Relaxed structures: Fm-3m NdSe(100) on C2/m Ni3Sn4(001)

4 cells of NdSe(100) on 3 of Ni3Sn4(001), with [01-1] along [1-30]; the film is strained by +1.9% and +1.8% in the plane and −0.2% along its normal. The learned potential PET-MAD placed the film on the substrate, for up to three pairs of terminations. DFT then relaxed up to 6 Å on each side of the interface, with the rest of the substrate held and the rest of the film rigid, and the same atoms of each slab alone.

The strained slab of Fm-3m NdSe(100) alone (16 Nd and 16 Se atoms), relaxed in r2SCAN+rVV10:
32
Lattice="-6.0609 -6.0676 0 6.0609 -6.0676 0 0 0 22.4" pbc="T T F"
Se -2.027 -10.022 6.631
Se -5.057 -6.988 6.631
Se 1.003 -6.988 6.631
Se -2.027 -3.954 6.631
Nd 1.004 -10.021 7.015
Nd -2.027 -6.988 7.015
Nd 4.034 -6.988 7.015
Nd 1.004 -3.954 7.015
Nd -2.025 -10.024 9.703
Nd -5.056 -6.99 9.703
Nd 1.005 -6.99 9.703
Nd -2.025 -3.956 9.703
Se 1.005 -10.024 9.821
Se -2.025 -6.99 9.821
Se 4.036 -6.99 9.821
Se 1.005 -3.956 9.821
Se -2.025 -10.026 12.691
Nd 1.007 -10.025 12.73
Se -5.055 -6.993 12.691
Nd -2.024 -6.992 12.73
Se 1.006 -6.993 12.691
Nd 4.037 -6.992 12.73
Se -2.025 -3.959 12.691
Nd 1.007 -3.958 12.73
Nd -2.028 -10.022 15.592
Nd -5.059 -6.988 15.592
Nd 1.002 -6.988 15.592
Nd -2.028 -3.954 15.592
Se 1.003 -10.022 15.89
Se -2.027 -6.988 15.89
Se 4.034 -6.988 15.89
Se 1.004 -3.954 15.89
